Relaxed crystal structures

Nb6SiS14 (P1), relaxed in r2SCAN+rVV10:
{"group": "P1", "cell": {"a": 8.821, "b": 8.822, "c": 8.216, "alpha": 54.94, "beta": 124.79, "gamma": 120.16}, "sites": [["Si", "1a", 0.0203, -0.0007, 0.0815], ["Nb", "1a", 0.4372, 0.2805, 0.0125], ["Nb", "1a", 0.7106, 0.1411, 0.0057], ["Nb", "1a", 0.8429, 0.5755, -0.0304], ["Nb", "1a", 0.1527, 0.433, 0.0071], ["Nb", "1a", 0.5663, 0.702, 0.0125], ["Nb", "1a", 0.2771, 0.8578, -0.025], ["S", "1a", 0.2925, 0.1473, 0.2817], ["S", "1a", 0.0995, 0.2737, 0.7947], ["S", "1a", 0.8503, 0.8571, 0.2777], ["S", "1a", 0.7088, 0.0187, 0.7909], ["S", "1a", 0.1158, 0.7472, 0.2145], ["S", "1a", 0.9523, 0.8783, 0.7184], ["S", "1a", 0.5526, -0.0027, 0.2535], ["S", "1a", 0.387, 0.1868, 0.7449], ["S", "1a", 0.9902, 0.2962, 0.2482], ["S", "1a", 0.8197, 0.4507, 0.7483], ["S", "1a", 0.7175, 0.4399, 0.2523], ["S", "1a", 0.5212, 0.6088, 0.7451], ["S", "1a", 0.4175, 0.5803, 0.2587], ["S", "1a", 0.2484, 0.7485, 0.7426]]}

GaNb7S16 (P1), no spin, relaxed in r2SCAN+rVV10:
{"group": "P1", "cell": {"a": 13.423, "b": 5.829, "c": 6.452, "alpha": 107.8, "beta": 91.4, "gamma": 90.21}, "sites": [["Ga", "1a", -0.0175, 0.0413, 0.166], ["Nb", "1a", 0.125, 0.4967, 0.9516], ["Nb", "1a", 0.2503, 0.9823, 0.9652], ["Nb", "1a", 0.3784, 0.5061, 0.9868], ["Nb", "1a", 0.5017, -0.0097, 0.0011], ["Nb", "1a", 0.6211, 0.5155, 0.0144], ["Nb", "1a", 0.7426, 0.005, 0.0334], ["Nb", "1a", 0.8654, 0.5185, 0.0014], ["S", "1a", 0.0009, 0.4465, 0.2455], ["S", "1a", 0.9888, 0.3003, 0.7334], ["S", "1a", 0.1328, 0.9012, 0.2393], ["S", "1a", 0.1332, 0.7436, 0.7151], ["S", "1a", 0.2459, 0.4038, 0.2175], ["S", "1a", 0.2511, 0.2425, 0.7239], ["S", "1a", 0.3712, 0.9165, 0.2408], ["S", "1a", 0.3791, 0.747, 0.7315], ["S", "1a", 0.4953, 0.4125, 0.2505], ["S", "1a", 0.5005, 0.2451, 0.7515], ["S", "1a", 0.6188, 0.923, 0.275], ["S", "1a", 0.6279, 0.7498, 0.758], ["S", "1a", 0.7492, 0.4231, 0.2701], ["S", "1a", 0.7462, 0.2506, 0.7717], ["S", "1a", 0.8533, 0.9123, 0.3191], ["S", "1a", 0.8943, 0.8304, 0.8294]]}

NiNb6S14 (R3), relaxed in r2SCAN+rVV10:
{"group": "R3", "cell": {"a": 8.77, "c": 18.164}, "sites": [["Ni", "3a", 0, 0, 0], ["Nb", "9b", 0.0447, 0.2315, 0.6676], ["Nb", "9b", 0.1486, 0.7153, 0.0011], ["S", "3a", 0, 0, 0.5793], ["S", "3a", 0, 0, 0.7554], ["S", "9b", 0.0476, 0.2403, 0.248], ["S", "9b", 0.048, 0.2408, 0.4208], ["S", "9b", 0.1495, 0.7109, 0.5869], ["S", "9b", 0.1506, 0.7115, 0.7473]]}

HgNb6S14 (P1), relaxed in r2SCAN+rVV10:
{"group": "P1", "cell": {"a": 9.023, "b": 9.048, "c": 7.737, "alpha": 57.64, "beta": 126.67, "gamma": 120.08}, "sites": [["Hg", "1a", 0.0204, 0.0241, -0.0158], ["Nb", "1a", 0.4344, 0.2917, -0.0004], ["Nb", "1a", 0.7104, 0.1369, 0.0274], ["Nb", "1a", 0.8359, 0.5551, 0.9684], ["Nb", "1a", 0.1525, 0.4309, 0.0049], ["Nb", "1a", 0.5672, 0.6977, 0.0312], ["Nb", "1a", 0.2801, 0.8533, 0.9738], ["S", "1a", 0.3161, 0.1928, 0.2761], ["S", "1a", 0.1187, 0.3425, 0.7231], ["S", "1a", 0.857, 0.8717, 0.3333], ["S", "1a", 0.6729, 0.0024, 0.7961], ["S", "1a", 0.1167, 0.7375, 0.2031], ["S", "1a", 0.9269, 0.851, 0.6653], ["S", "1a", 0.5476, 0.0144, 0.2623], ["S", "1a", 0.3792, 0.1683, 0.7387], ["S", "1a", 0.0045, 0.3101, 0.2644], ["S", "1a", 0.8035, 0.4224, 0.7418], ["S", "1a", 0.7282, 0.4539, 0.2607], ["S", "1a", 0.5224, 0.6062, 0.7394], ["S", "1a", 0.421, 0.595, 0.269], ["S", "1a", 0.2459, 0.7333, 0.7341]]}

SnNb6S14 (R3), relaxed in r2SCAN+rVV10:
{"group": "R3", "cell": {"a": 8.921, "c": 18.373}, "sites": [["Sn", "3a", 0, 0, 0], ["Nb", "9b", 0.0406, 0.8113, 0.664], ["Nb", "9b", 0.1506, 0.4395, 0.9972], ["S", "3a", 0, 0, 0.2437], ["S", "3a", 0, 0, 0.4174], ["S", "9b", 0.0487, 0.7974, 0.9126], ["S", "9b", 0.0501, 0.7954, 0.0837], ["S", "9b", 0.135, 0.4285, 0.2467], ["S", "9b", 0.1348, 0.4281, 0.415]]}
